Relaxed crystal structures

Ba5Bi2Te2S6 (P-3m1), relaxed in r2SCAN+rVV10:
{"group": "P-3m1", "cell": {"a": 4.439, "c": 28.449}, "sites": [["Ba", "1a", 0, 0, 0], ["Ba", "2d", "1/3", "2/3", 0.1319], ["Ba", "2d", "1/3", "2/3", 0.7362], ["Bi", "2c", 0, 0, 0.3877], ["Te", "2d", "1/3", "2/3", 0.5531], ["S", "2c", 0, 0, 0.1978], ["S", "2d", "1/3", "2/3", 0.3276], ["S", "2d", "1/3", "2/3", 0.9341]]}

Sr5Bi2Se2S6 (P-3m1), relaxed in r2SCAN+rVV10:
{"group": "P-3m1", "cell": {"a": 4.207, "c": 26.937}, "sites": [["Sr", "1a", 0, 0, 0], ["Sr", "2d", "1/3", "2/3", 0.1301], ["Sr", "2d", "1/3", "2/3", 0.7399], ["Bi", "2c", 0, 0, 0.3918], ["Se", "2d", "1/3", "2/3", 0.552], ["S", "2c", 0, 0, 0.1951], ["S", "2d", "1/3", "2/3", 0.324], ["S", "2d", "1/3", "2/3", 0.935]]}

Ca5Bi2Te2S6 (P-3m1), relaxed in r2SCAN+rVV10:
{"group": "P-3m1", "cell": {"a": 4.094, "c": 26.777}, "sites": [["Ca", "1a", 0, 0, 0], ["Ca", "2d", "1/3", "2/3", 0.1206], ["Ca", "2d", "1/3", "2/3", 0.7589], ["Bi", "2c", 0, 0, 0.3699], ["Te", "2d", "1/3", "2/3", 0.5614], ["S", "2c", 0, 0, 0.1808], ["S", "2d", "1/3", "2/3", 0.3002], ["S", "2d", "1/3", "2/3", 0.9397]]}

Sr5Bi2Te2Se6 (P-3m1), relaxed in r2SCAN+rVV10:
{"group": "P-3m1", "cell": {"a": 4.382, "c": 28.277}, "sites": [["Sr", "1a", 0, 0, 0], ["Sr", "2d", "1/3", "2/3", 0.1282], ["Sr", "2d", "1/3", "2/3", 0.7436], ["Bi", "2c", 0, 0, 0.3857], ["Te", "2d", "1/3", "2/3", 0.5539], ["Se", "2c", 0, 0, 0.1923], ["Se", "2d", "1/3", "2/3", 0.3197], ["Se", "2d", "1/3", "2/3", 0.9359]]}

Ca5Bi2Se2S6 (P-3m1), relaxed in r2SCAN+rVV10:
{"group": "P-3m1", "cell": {"a": 4.042, "c": 26.134}, "sites": [["Ca", "1a", 0, 0, 0], ["Ca", "2d", "1/3", "2/3", 0.1247], ["Ca", "2d", "1/3", "2/3", 0.7507], ["Bi", "2c", 0, 0, 0.3831], ["Se", "2d", "1/3", "2/3", 0.5558], ["S", "2c", 0, 0, 0.187], ["S", "2d", "1/3", "2/3", 0.3106], ["S", "2d", "1/3", "2/3", 0.9377]]}
